Relaxed structures: Cmcm HfGe2(010) on Cmcm MgTi2O5(001)

5 cells of HfGe2(010) on 4 of MgTi2O5(001), with [001] along [100]; the film is strained by +2.7% and +0.0% in the plane and −1.0% along its normal. The learned potential PET-MAD placed the film on the substrate, for up to three pairs of terminations. DFT then relaxed up to 6 Å on each side of the interface, with the rest of the substrate held and the rest of the film rigid, and the same atoms of each slab alone.

The interface (40 Ge, 20 Hf, 16 Mg, 80 O and 32 Ti atoms), relaxed in r2SCAN+rVV10:
188
Lattice="3.7316 0 0 0 19.4103 0 0 0 46.08" pbc="T T F"
O 1.867 2.626 6.652
O 0.001 7.479 6.652
O 1.867 12.331 6.652
O 0.001 17.184 6.652
Mg 3.731 2.023 6.776
Mg 1.865 6.875 6.776
Mg 3.731 11.728 6.776
Mg 1.865 16.58 6.776
O 3.73 0.435 7.868
O 1.864 5.288 7.868
O 3.73 10.14 7.868
O 1.864 14.993 7.868
Ti 1.865 3.538 8.346
Ti 3.731 8.39 8.346
Ti 1.865 13.243 8.346
Ti 3.731 18.095 8.346
O 3.73 3.073 8.502
O 1.864 7.925 8.502
O 3.73 12.778 8.502
O 1.864 17.631 8.502
Ti 0.002 1.262 9.746
O 1.865 1.778 9.679
Ti 1.868 6.115 9.746
O 3.731 6.631 9.679
Ti 0.002 10.968 9.746
O 1.865 11.483 9.679
Ti 1.868 15.82 9.746
O 3.731 16.336 9.679
O 1.866 4.399 10.19
O 0.001 9.252 10.19
O 1.866 14.105 10.19
O 0.001 18.957 10.19
O 0 2.116 11.55
Mg 1.866 2.945 11.55
O 1.866 6.968 11.55
Mg 0 7.798 11.55
O 0 11.821 11.55
Mg 1.866 12.65 11.55
O 1.866 16.674 11.55
Mg 0 17.503 11.55
O 1.866 4.396 12.91
O 0 9.249 12.91
O 1.866 14.102 12.91
O 0 18.954 12.91
Ti 0 1.293 13.376
O 1.866 1.808 13.42
Ti 1.866 6.145 13.376
O 0 6.661 13.42
Ti 0 10.998 13.376
O 1.866 11.513 13.42
Ti 1.866 15.85 13.376
O 0 16.366 13.42
O 0 3.044 14.665
Ti 1.866 3.56 14.709
O 1.866 7.897 14.665
Ti 0 8.412 14.709
O 0 12.749 14.665
Ti 1.866 13.265 14.709
O 1.866 17.602 14.665
Ti 0 18.117 14.709
O 0 0.456 15.175
O 1.866 5.309 15.175
O 0 10.161 15.175
O 1.866 15.014 15.175
Mg 0 1.907 16.535
O 1.866 2.737 16.535
Mg 1.866 6.76 16.535
O 0 7.589 16.535
Mg 0 11.613 16.535
O 1.866 12.442 16.535
Mg 1.866 16.465 16.535
O 0 17.294 16.535
O 0 0.456 17.895
O 1.866 5.309 17.895
O 0 10.161 17.895
O 1.866 15.014 17.895
O 0 3.044 18.405
Ti 1.866 3.56 18.361
O 1.866 7.897 18.405
Ti 0 8.412 18.361
O 0 12.749 18.405
Ti 1.866 13.265 18.361
O 1.866 17.602 18.405
Ti 0 18.117 18.361
O 1.866 1.808 19.649
O 0 6.661 19.649
O 1.866 11.513 19.649
O 0 16.366 19.649
Ti 0 1.293 19.694
Ti 1.866 6.145 19.694
Ti 0 10.998 19.694
Ti 1.866 15.85 19.694
O 1.866 4.396 20.159
O 0 9.249 20.159
O 1.866 14.102 20.159
O 0 18.954 20.159
O 3.646 2.105 21.544
Mg 1.786 2.928 21.48
Mg 0.095 7.784 21.532
O 3.668 11.83 21.532
Mg 1.798 12.669 21.549
O 1.884 16.668 21.483
Mg 0.015 17.479 21.459
O 1.978 6.927 21.571
O 1.693 4.407 22.828
O 3.718 18.973 22.791
O 0.037 9.277 22.889
O 1.642 14.084 22.951
Ti 1.875 15.84 23.292
O 0.008 16.338 23.267
Ti 3.584 1.241 23.383
O 1.714 1.778 23.427
Ti 3.628 11.025 23.36
Ti 2.045 6.055 23.484
O 1.752 11.544 23.458
O 0.243 6.729 23.556
O 1.82 17.588 24.399
Ti 1.623 3.463 24.501
Ti 3.692 17.995 24.461
Ti 0.387 8.424 24.621
O 3.538 3.028 24.823
O 3.545 12.696 24.84
Ti 1.676 13.318 24.792
O 2.212 7.938 25.024
O 3.372 0.365 25.131
O 2.309 15.123 25.117
O 2.326 5.209 25.152
O 3.659 10.215 25.154
Hf 3.183 11.561 26.671
Hf 2.949 4.014 26.852
Hf 2.85 15.479 27.041
Hf 3.018 0.059 27.1
Hf 2.764 7.785 27.097
Ge 1.034 17.467 27.151
Ge 1.146 2.048 27.409
Ge 1.149 13.479 27.533
Ge 0.982 5.888 27.554
Ge 1.124 9.748 27.626
Ge 3.014 17.472 29.196
Ge 2.973 1.96 29.304
Ge 2.937 5.815 29.388
Ge 2.982 9.716 29.401
Ge 2.987 13.583 29.36
Hf 1.099 3.872 30.005
Hf 1.093 7.76 30.023
Hf 1.131 11.667 30.026
Hf 1.128 15.549 30.031
Hf 1.123 19.404 30.049
Ge 2.983 0.005 32.188
Ge 1.117 1.946 32.173
Ge 2.983 3.887 32.188
Ge 1.117 5.828 32.173
Ge 2.983 7.769 32.188
Ge 1.117 9.71 32.173
Ge 2.983 11.651 32.188
Ge 1.117 13.592 32.173
Ge 2.983 15.533 32.188
Ge 1.117 17.474 32.173
Hf 2.983 1.946 34.322
Hf 2.983 5.828 34.322
Hf 2.983 9.71 34.322
Hf 2.983 13.592 34.322
Hf 2.983 17.474 34.322
Ge 1.117 0.004 34.986
Ge 1.117 3.886 34.986
Ge 1.117 7.769 34.986
Ge 1.117 11.651 34.986
Ge 1.117 15.533 34.986
Ge 2.983 0.003 36.907
Ge 2.983 3.885 36.907
Ge 2.983 7.767 36.907
Ge 2.983 11.649 36.907
Ge 2.983 15.531 36.907
Hf 1.117 1.944 37.201
Hf 1.117 5.826 37.201
Hf 1.117 9.708 37.201
Hf 1.117 13.59 37.201
Hf 1.117 17.472 37.201
Ge 1.118 0.012 39.5
Ge 2.982 1.949 39.484
Ge 1.118 3.894 39.5
Ge 2.982 5.831 39.484
Ge 1.118 7.776 39.5
Ge 2.982 9.713 39.484
Ge 1.118 11.658 39.5
Ge 2.982 13.595 39.484
Ge 1.118 15.54 39.5
Ge 2.982 17.477 39.484

The strained slab of Cmcm HfGe2(010) alone (40 Ge and 20 Hf atoms), relaxed in r2SCAN+rVV10:
60
Lattice="3.7316 0 0 0 19.4103 0 0 0 25.6" pbc="T T F"
Ge 1.094 1.972 6.45
Ge 1.094 5.854 6.451
Ge 1.094 9.736 6.45
Ge 1.094 13.618 6.45
Ge 1.094 17.5 6.451
Hf 2.96 0.031 6.668
Hf 2.96 3.913 6.668
Hf 2.96 7.795 6.668
Hf 2.96 11.677 6.668
Hf 2.96 15.559 6.668
Ge 2.959 1.972 8.682
Ge 2.959 5.854 8.682
Ge 2.959 9.736 8.682
Ge 2.959 13.618 8.682
Ge 2.959 17.5 8.682
Hf 1.093 0.031 9.492
Hf 1.093 3.913 9.492
Hf 1.093 7.795 9.492
Hf 1.093 11.677 9.492
Hf 1.093 15.559 9.492
Ge 2.959 0.031 11.648
Ge 1.093 1.972 11.633
Ge 2.959 3.913 11.648
Ge 1.093 5.854 11.633
Ge 2.959 7.795 11.648
Ge 1.093 9.736 11.633
Ge 2.959 11.677 11.648
Ge 1.093 13.618 11.633
Ge 2.959 15.559 11.648
Ge 1.093 17.5 11.633
Hf 2.959 1.972 13.782
Hf 2.959 5.854 13.782
Hf 2.959 9.736 13.782
Hf 2.959 13.618 13.782
Hf 2.959 17.5 13.782
Ge 1.093 0.031 14.446
Ge 1.093 3.913 14.446
Ge 1.093 7.795 14.446
Ge 1.093 11.677 14.446
Ge 1.093 15.559 14.446
Ge 2.959 0.029 16.367
Ge 2.959 3.911 16.367
Ge 2.959 7.793 16.367
Ge 2.959 11.675 16.367
Ge 2.959 15.557 16.367
Hf 1.094 1.97 16.661
Hf 1.094 5.852 16.661
Hf 1.094 9.734 16.661
Hf 1.094 13.616 16.661
Hf 1.094 17.498 16.661
Ge 2.958 1.975 18.944
Ge 2.958 5.857 18.944
Ge 2.958 9.739 18.944
Ge 2.958 13.621 18.944
Ge 2.958 17.503 18.944
Ge 1.095 0.038 18.96
Ge 1.095 3.92 18.96
Ge 1.095 7.802 18.96
Ge 1.095 11.684 18.96
Ge 1.095 15.566 18.96

The interface (40 Ge, 20 Hf, 16 Mg, 80 O and 32 Ti atoms), relaxed in r2SCAN+rVV10:
188
Lattice="3.7316 0 0 0 19.4103 0 0 0 48" pbc="T T F"
O 1.865 4.427 7.368
O 3.731 9.279 7.368
O 1.865 14.132 7.368
O 3.731 18.984 7.368
O 1.866 1.772 7.847
O 0 6.624 7.847
O 1.866 11.477 7.847
O 0 16.329 7.847
Ti 3.73 1.22 8.017
Ti 1.864 6.073 8.017
Ti 3.73 10.925 8.017
Ti 1.864 15.778 8.017
Ti 1.864 3.481 9.03
Ti 3.73 8.333 9.03
Ti 1.864 13.186 9.03
Ti 3.73 18.038 9.03
O 0 3.031 9.108
O 1.866 7.883 9.108
O 0 12.736 9.108
O 1.866 17.588 9.108
O 3.73 0.427 9.656
O 1.865 5.279 9.656
O 3.73 10.132 9.656
O 1.865 14.984 9.656
Mg 3.731 1.929 11.014
O 1.866 2.743 10.962
Mg 1.865 6.782 11.014
O 0 7.596 10.962
Mg 3.731 11.634 11.014
O 1.866 12.448 10.962
Mg 1.865 16.487 11.014
O 0 17.301 10.962
O 0 0.456 12.338
O 1.866 5.309 12.338
O 0 10.161 12.338
O 1.866 15.014 12.338
O 0 3.044 12.848
Ti 1.866 3.56 12.804
O 1.866 7.897 12.848
Ti 0 8.412 12.804
O 0 12.749 12.848
Ti 1.866 13.265 12.804
O 1.866 17.602 12.848
Ti 0 18.117 12.804
Ti 0 1.293 14.137
O 1.866 1.808 14.093
Ti 1.866 6.145 14.137
O 0 6.661 14.093
Ti 0 10.998 14.137
O 1.866 11.513 14.093
Ti 1.866 15.85 14.137
O 0 16.366 14.093
O 1.866 4.396 14.603
O 0 9.249 14.603
O 1.866 14.102 14.603
O 0 18.954 14.603
O 0 2.116 15.962
Mg 1.866 2.945 15.962
O 1.866 6.968 15.962
Mg 0 7.798 15.962
O 0 11.821 15.962
Mg 1.866 12.65 15.962
O 1.866 16.674 15.962
Mg 0 17.503 15.962
O 1.866 4.396 17.322
O 0 9.249 17.322
O 1.866 14.102 17.322
O 0 18.954 17.322
Ti 0 1.293 17.788
O 1.866 1.808 17.832
Ti 1.866 6.145 17.788
O 0 6.661 17.832
Ti 0 10.998 17.788
O 1.866 11.513 17.832
Ti 1.866 15.85 17.788
O 0 16.366 17.832
O 0 3.044 19.077
Ti 1.866 3.56 19.121
O 1.866 7.897 19.077
Ti 0 8.412 19.121
O 0 12.749 19.077
Ti 1.866 13.265 19.121
O 1.866 17.602 19.077
Ti 0 18.117 19.121
O 0 0.456 19.587
O 1.866 5.309 19.587
O 0 10.161 19.587
O 1.866 15.014 19.587
Mg 0.035 1.895 20.942
Mg 1.914 6.755 20.938
Mg 1.769 16.453 20.947
O 1.902 2.717 20.967
O 0.049 7.603 20.953
Mg 0.021 11.615 20.96
O 1.89 12.458 20.979
O 3.632 17.295 20.961
O 3.731 0.454 22.328
O 1.974 5.239 22.259
O 1.647 15.012 22.322
O 0.127 10.196 22.376
Ti 0.095 8.4 22.748
Ti 1.945 3.529 22.768
O 1.96 7.921 22.78
Ti 1.869 13.297 22.779
O 1.672 17.612 22.837
Ti 3.561 18.102 22.752
O 0.08 3.02 22.863
O 0.038 12.76 22.877
O 0.123 6.631 23.903
Ti 1.989 6.118 24.036
O 3.402 16.384 24.049
Ti 0.098 1.254 24.088
O 1.971 1.796 24.132
Ti 0.152 10.979 24.128
Ti 1.529 15.86 24.136
O 2.007 11.509 24.194
O 1.97 4.385 24.626
O 1.813 14.15 24.612
O 3.622 18.955 24.6
O 0.122 9.27 24.656
O 2.021 6.995 25.689
Mg 0.163 7.648 25.719
Mg 2.139 12.704 25.823
Mg 3.165 17.508 25.771
Mg 2.073 2.885 25.884
O 1.308 16.646 25.988
O 0.215 1.923 26.094
O 0.263 12.092 26.173
Ge 2.248 6.907 27.795
Hf 0.429 1.202 28.017
Hf 0.769 16.535 28.125
Hf 0.413 12.496 28.199
Ge 2.456 14.51 28.255
Ge 2.493 18.571 28.29
Hf 0.399 5.091 28.583
Ge 2.278 3.098 28.7
Hf 0.407 8.653 28.697
Ge 2.278 10.612 28.752
Ge 0.472 14.627 30.333
Ge 0.448 18.493 30.331
Ge 0.396 6.811 30.54
Ge 0.426 2.87 30.572
Ge 0.425 10.803 30.643
Hf 2.299 0.96 31.229
Hf 2.311 12.747 31.217
Hf 2.328 16.565 31.183
Hf 2.282 4.808 31.268
Hf 2.28 8.83 31.306
Ge 0.424 1.015 33.4
Ge 2.29 2.956 33.385
Ge 0.424 4.897 33.4
Ge 2.29 6.838 33.385
Ge 0.424 8.78 33.4
Ge 2.29 10.72 33.385
Ge 0.424 12.662 33.4
Ge 2.29 14.602 33.385
Ge 0.424 16.544 33.4
Ge 2.29 18.485 33.385
Hf 0.424 2.957 35.534
Hf 0.424 6.839 35.534
Hf 0.424 10.721 35.534
Hf 0.424 14.603 35.534
Hf 0.424 18.485 35.534
Ge 2.29 1.015 36.198
Ge 2.29 4.897 36.198
Ge 2.29 8.779 36.198
Ge 2.29 12.661 36.198
Ge 2.29 16.543 36.198
Ge 0.424 1.014 38.119
Ge 0.424 4.896 38.119
Ge 0.424 8.778 38.119
Ge 0.424 12.66 38.119
Ge 0.424 16.542 38.119
Hf 2.291 2.954 38.413
Hf 2.291 6.836 38.413
Hf 2.291 10.719 38.413
Hf 2.291 14.601 38.413
Hf 2.291 18.483 38.413
Ge 2.292 1.023 40.711
Ge 0.424 2.959 40.696
Ge 2.292 4.905 40.711
Ge 0.424 6.841 40.696
Ge 2.292 8.787 40.711
Ge 0.424 10.723 40.696
Ge 2.292 12.669 40.711
Ge 0.424 14.606 40.696
Ge 2.292 16.551 40.711
Ge 0.424 18.488 40.696

The interface (40 Ge, 20 Hf, 16 Mg, 80 O and 32 Ti atoms), relaxed in r2SCAN+rVV10:
188
Lattice="3.7316 0 0 0 19.4103 0 0 0 48" pbc="T T F"
O 1.865 4.427 7.269
O 3.731 9.279 7.269
O 1.865 14.132 7.269
O 3.731 18.984 7.269
O 1.866 1.772 7.748
O 0 6.624 7.748
O 1.866 11.477 7.748
O 0 16.329 7.748
Ti 3.73 1.22 7.918
Ti 1.864 6.073 7.918
Ti 3.73 10.925 7.918
Ti 1.864 15.778 7.918
Ti 1.864 3.481 8.931
Ti 3.73 8.333 8.931
Ti 1.864 13.186 8.931
Ti 3.73 18.038 8.931
O 0 3.031 9.009
O 1.866 7.883 9.009
O 0 12.736 9.009
O 1.866 17.588 9.009
O 3.73 0.427 9.556
O 1.865 5.279 9.556
O 3.73 10.132 9.556
O 1.865 14.984 9.556
Mg 3.731 1.929 10.915
O 1.866 2.743 10.863
Mg 1.865 6.782 10.915
O 0 7.596 10.863
Mg 3.731 11.634 10.915
O 1.866 12.448 10.863
Mg 1.865 16.487 10.915
O 0 17.301 10.863
O 0 0.456 12.239
O 1.866 5.309 12.239
O 0 10.161 12.239
O 1.866 15.014 12.239
O 0 3.044 12.749
Ti 1.866 3.56 12.705
O 1.866 7.897 12.749
Ti 0 8.412 12.705
O 0 12.749 12.749
Ti 1.866 13.265 12.705
O 1.866 17.602 12.749
Ti 0 18.117 12.705
Ti 0 1.293 14.038
O 1.866 1.808 13.994
Ti 1.866 6.145 14.038
O 0 6.661 13.994
Ti 0 10.998 14.038
O 1.866 11.513 13.994
Ti 1.866 15.85 14.038
O 0 16.366 13.994
O 1.866 4.396 14.504
O 0 9.249 14.504
O 1.866 14.102 14.504
O 0 18.954 14.504
O 0 2.116 15.863
Mg 1.866 2.945 15.863
O 1.866 6.968 15.863
Mg 0 7.798 15.863
O 0 11.821 15.863
Mg 1.866 12.65 15.863
O 1.866 16.674 15.863
Mg 0 17.503 15.863
O 1.866 4.396 17.223
O 0 9.249 17.223
O 1.866 14.102 17.223
O 0 18.954 17.223
Ti 0 1.293 17.689
O 1.866 1.808 17.733
Ti 1.866 6.145 17.689
O 0 6.661 17.733
Ti 0 10.998 17.689
O 1.866 11.513 17.733
Ti 1.866 15.85 17.689
O 0 16.366 17.733
O 0 3.044 18.978
Ti 1.866 3.56 19.022
O 1.866 7.897 18.978
Ti 0 8.412 19.022
O 0 12.749 18.978
Ti 1.866 13.265 19.022
O 1.866 17.602 18.978
Ti 0 18.117 19.022
O 0 0.456 19.488
O 1.866 5.309 19.488
O 0 10.161 19.488
O 1.866 15.014 19.488
O 1.866 2.736 20.83
O 0 7.597 20.828
Mg 0 1.921 20.851
Mg 1.866 6.756 20.85
Mg 0 11.585 20.855
O 1.866 12.455 20.869
Mg 1.866 16.487 20.853
O 0.001 17.298 20.879
O 0.001 0.421 22.174
O 1.866 5.28 22.169
O 0.001 10.149 22.208
O 1.867 15.03 22.267
Ti 0 8.407 22.644
O 0 3.041 22.702
Ti 1.866 3.582 22.66
O 1.866 7.923 22.679
O 0.001 12.803 22.694
Ti 1.867 13.182 22.682
Ti 0.001 18.186 22.717
O 1.867 17.579 22.815
O 0 6.65 23.845
O 1.866 1.788 23.891
O 1.867 11.524 23.851
Ti 1.868 15.789 23.938
Ti 1.866 6.17 24.017
Ti 0 1.386 24.056
Ti 0.001 10.973 24.053
O 0.002 16.32 24.262
O 1.866 4.404 24.497
O 0 9.243 24.527
O 0.001 18.993 24.518
O 1.867 14.115 24.554
O 1.866 7.047 25.643
O 0 2.258 25.673
Mg 1.866 2.9 25.736
Mg 0 7.679 25.696
O 0.001 11.879 25.666
Mg 1.867 12.541 25.732
Mg 0.004 17.623 25.872
O 1.87 17.075 26.466
Ge 1.872 16.608 28.235
Ge 1.874 5.391 28.322
Ge 1.874 9.185 28.311
Ge 1.872 12.99 28.413
Ge 0.006 14.865 28.428
Ge 1.873 1.501 28.475
Ge 0.008 3.509 28.53
Ge 0.007 19.133 28.467
Ge 0.008 7.263 28.619
Ge 0.008 11.015 28.568
Hf 0.008 16.993 30.5
Hf 0.008 13.108 30.67
Hf 0.008 1.434 30.76
Hf 0.008 5.31 30.802
Hf 0.008 9.174 30.799
Ge 1.874 3.367 31.17
Ge 1.874 7.24 31.203
Ge 1.874 11.151 31.176
Ge 1.874 15.081 31.227
Ge 1.874 18.88 31.195
Ge 0.008 3.374 33.066
Ge 0.008 7.256 33.066
Ge 0.008 11.138 33.066
Ge 0.008 15.02 33.066
Ge 0.008 18.902 33.066
Hf 1.874 1.433 33.731
Hf 1.874 5.315 33.731
Hf 1.874 9.197 33.731
Hf 1.874 13.079 33.731
Hf 1.874 16.961 33.731
Ge 0.008 1.433 35.881
Ge 1.874 3.374 35.866
Ge 0.008 5.315 35.881
Ge 1.874 7.256 35.866
Ge 0.008 9.197 35.881
Ge 1.874 11.138 35.866
Ge 0.008 13.079 35.881
Ge 1.874 15.02 35.866
Ge 0.008 16.961 35.881
Ge 1.874 18.902 35.866
Hf 0.008 3.369 37.986
Hf 0.008 7.251 37.986
Hf 0.008 11.133 37.986
Hf 0.008 15.015 37.986
Hf 0.008 18.897 37.986
Ge 1.873 1.429 38.734
Ge 1.873 5.311 38.734
Ge 1.873 9.193 38.734
Ge 1.873 13.075 38.734
Ge 1.873 16.957 38.734
Hf 1.87 3.372 40.685
Hf 1.87 7.254 40.685
Hf 1.87 11.136 40.685
Hf 1.87 15.018 40.685
Hf 1.87 18.9 40.685
Ge 0.006 1.43 40.87
Ge 0.006 5.312 40.87
Ge 0.006 9.194 40.87
Ge 0.006 13.076 40.87
Ge 0.006 16.958 40.87

The strained slab of Cmcm HfGe2(010) alone (40 Ge and 20 Hf atoms), relaxed in r2SCAN+rVV10:
60
Lattice="3.7316 0 0 0 19.4103 0 0 0 25.6" pbc="T T F"
Ge 1.88 1.439 6.464
Ge 1.88 5.322 6.471
Ge 1.88 9.204 6.461
Ge 1.88 13.086 6.471
Ge 1.88 16.968 6.464
Ge 0.014 3.381 6.627
Ge 0.014 7.261 6.628
Ge 0.014 11.145 6.629
Ge 0.014 15.026 6.628
Ge 0.014 18.908 6.63
Hf 0.015 1.438 8.883
Hf 0.015 5.32 8.885
Hf 0.015 9.202 8.883
Hf 0.015 13.085 8.885
Hf 0.015 16.966 8.884
Ge 1.881 3.379 9.245
Ge 1.881 7.262 9.245
Ge 1.881 11.143 9.245
Ge 1.881 15.026 9.245
Ge 1.881 18.908 9.245
Ge 0.015 3.379 11.17
Ge 0.015 7.261 11.17
Ge 0.015 11.143 11.17
Ge 0.015 15.025 11.17
Ge 0.015 18.907 11.17
Hf 1.881 1.438 11.836
Hf 1.881 5.32 11.836
Hf 1.881 9.202 11.836
Hf 1.881 13.084 11.836
Hf 1.881 16.966 11.836
Ge 0.015 1.438 13.985
Ge 1.881 3.379 13.97
Ge 0.015 5.32 13.985
Ge 1.881 7.261 13.97
Ge 0.015 9.202 13.985
Ge 1.881 11.143 13.97
Ge 0.015 13.084 13.985
Ge 1.881 15.025 13.97
Ge 0.015 16.966 13.985
Ge 1.881 18.907 13.97
Hf 0.015 3.374 16.09
Hf 0.015 7.256 16.09
Hf 0.015 11.138 16.09
Hf 0.015 15.02 16.09
Hf 0.015 18.902 16.09
Ge 1.88 1.434 16.838
Ge 1.88 5.316 16.838
Ge 1.88 9.198 16.838
Ge 1.88 13.08 16.838
Ge 1.88 16.962 16.838
Hf 1.877 3.377 18.79
Hf 1.877 7.259 18.79
Hf 1.877 11.141 18.79
Hf 1.877 15.023 18.79
Hf 1.877 18.905 18.79
Ge 0.013 1.435 18.974
Ge 0.013 5.317 18.974
Ge 0.013 9.199 18.974
Ge 0.013 13.081 18.974
Ge 0.013 16.963 18.974
